Relaxed structures: NbWMo4

In NbWMo4, every W atom was replaced by Ti, V or Ru. Each began in the structure of NbWMo4, and the atoms and the lattice relaxed within its symmetry.

NbWMo4 (Cmmm), relaxed in BEEF-vdW (VASP):
{"group": "Cmmm", "cell": {"a": 4.517, "b": 9.588, "c": 4.508}, "sites": [["Mo", "4i", 0, 0.3318, 0], ["Mo", "4j", 0, 0.1681, 0.5], ["Nb", "2a", 0, 0, 0], ["W", "2c", 0, 0.5, 0.5]]}

NbWMo4 (Cmmm), relaxed in LDA (VASP):
{"group": "Cmmm", "cell": {"a": 4.445, "b": 9.431, "c": 4.434}, "sites": [["Mo", "4i", 0, 0.3317, 0], ["Mo", "4j", 0, 0.1683, 0.5], ["Nb", "2a", 0, 0, 0], ["W", "2c", 0, 0.5, 0.5]]}

NbWMo4 (Cmmm), relaxed in r2SCAN+rVV10+SOC (our DFT code):
{"group": "Cmmm", "cell": {"a": 4.482, "b": 9.517, "c": 4.474}, "sites": [["Mo", "4i", 0, 0.3316, 0], ["Mo", "4j", 0, 0.1682, 0.5], ["Nb", "2a", 0, 0, 0], ["W", "2c", 0, 0.5, 0.5]]}

NbTiMo4 (Cmmm), relaxed in BEEF-vdW (VASP):
{"group": "Cmmm", "cell": {"a": 4.495, "b": 9.642, "c": 4.495}, "sites": [["Mo", "4i", 0, 0.3296, 0], ["Mo", "4j", 0, 0.1723, 0.5], ["Nb", "2a", 0, 0, 0], ["Ti", "2c", 0, 0.5, 0.5]]}

NbTiMo4 (Cmmm), relaxed in r2SCAN+rVV10+SOC (our DFT code):
{"group": "Cmmm", "cell": {"a": 4.458, "b": 9.585, "c": 4.461}, "sites": [["Mo", "4i", 0, 0.3291, 0], ["Mo", "4j", 0, 0.173, 0.5], ["Nb", "2a", 0, 0, 0], ["Ti", "2c", 0, 0.5, 0.5]]}

NbTiMo4 (Cmmm), relaxed in HISS (our DFT code):
{"group": "Cmmm", "cell": {"a": 4.429, "b": 9.597, "c": 4.44}, "sites": [["Mo", "4i", 0, 0.3276, 0], ["Mo", "4j", 0, 0.1747, 0.5], ["Nb", "2a", 0, 0, 0], ["Ti", "2c", 0, 0.5, 0.5]]}

NbTiMo4 (Cmmm), relaxed in HSE06 (our DFT code):
{"group": "Cmmm", "cell": {"a": 4.444, "b": 9.589, "c": 4.443}, "sites": [["Mo", "4i", 0, 0.3284, 0], ["Mo", "4j", 0, 0.1739, 0.5], ["Nb", "2a", 0, 0, 0], ["Ti", "2c", 0, 0.5, 0.5]]}

NbVMo4 (Cmmm), relaxed in PBEsol (our DFT code):
{"group": "Cmmm", "cell": {"a": 4.412, "b": 9.386, "c": 4.416}, "sites": [["Mo", "4i", 0, 0.3327, 0], ["Mo", "4j", 0, 0.1685, 0.5], ["Nb", "2a", 0, 0, 0], ["V", "2c", 0, 0.5, 0.5]]}

NbVMo4 (Cmmm), relaxed in BEEF-vdW (VASP):
{"group": "Cmmm", "cell": {"a": 4.466, "b": 9.505, "c": 4.471}, "sites": [["Mo", "4i", 0, 0.3326, 0], ["Mo", "4j", 0, 0.1685, 0.5], ["Nb", "2a", 0, 0, 0], ["V", "2c", 0, 0.5, 0.5]]}

NbVMo4 (Cmmm), relaxed in r2SCAN+rVV10+SOC (our DFT code):
{"group": "Cmmm", "cell": {"a": 4.431, "b": 9.434, "c": 4.438}, "sites": [["Mo", "4i", 0, 0.3324, 0], ["Mo", "4j", 0, 0.1687, 0.5], ["Nb", "2a", 0, 0, 0], ["V", "2c", 0, 0.5, 0.5]]}

NbVMo4 (Cmmm), relaxed in HISS (our DFT code):
{"group": "Cmmm", "cell": {"a": 4.414, "b": 9.393, "c": 4.409}, "sites": [["Mo", "4i", 0, 0.3318, 0], ["Mo", "4j", 0, 0.1689, 0.5], ["Nb", "2a", 0, 0, 0], ["V", "2c", 0, 0.5, 0.5]]}

NbVMo4 (Cmmm), relaxed in HSE06 (our DFT code):
{"group": "Cmmm", "cell": {"a": 4.424, "b": 9.403, "c": 4.419}, "sites": [["Mo", "4i", 0, 0.3323, 0], ["Mo", "4j", 0, 0.1688, 0.5], ["Nb", "2a", 0, 0, 0], ["V", "2c", 0, 0.5, 0.5]]}

NbRuMo4 (Cmmm), relaxed in BEEF-vdW (VASP):
{"group": "Cmmm", "cell": {"a": 4.483, "b": 9.513, "c": 4.487}, "sites": [["Mo", "4i", 0, 0.3292, 0], ["Mo", "4j", 0, 0.1703, 0.5], ["Nb", "2a", 0, 0, 0], ["Ru", "2c", 0, 0.5, 0.5]]}

NbRuMo4 (Cmmm), relaxed in LDA (VASP):
{"group": "Cmmm", "cell": {"a": 4.405, "b": 9.355, "c": 4.411}, "sites": [["Mo", "4i", 0, 0.3293, 0], ["Mo", "4j", 0, 0.1703, 0.5], ["Nb", "2a", 0, 0, 0], ["Ru", "2c", 0, 0.5, 0.5]]}

NbRuMo4 (Cmmm), relaxed in r2SCAN+rVV10+SOC (our DFT code):
{"group": "Cmmm", "cell": {"a": 4.448, "b": 9.428, "c": 4.45}, "sites": [["Mo", "4i", 0, 0.3294, 0], ["Mo", "4j", 0, 0.1702, 0.5], ["Nb", "2a", 0, 0, 0], ["Ru", "2c", 0, 0.5, 0.5]]}
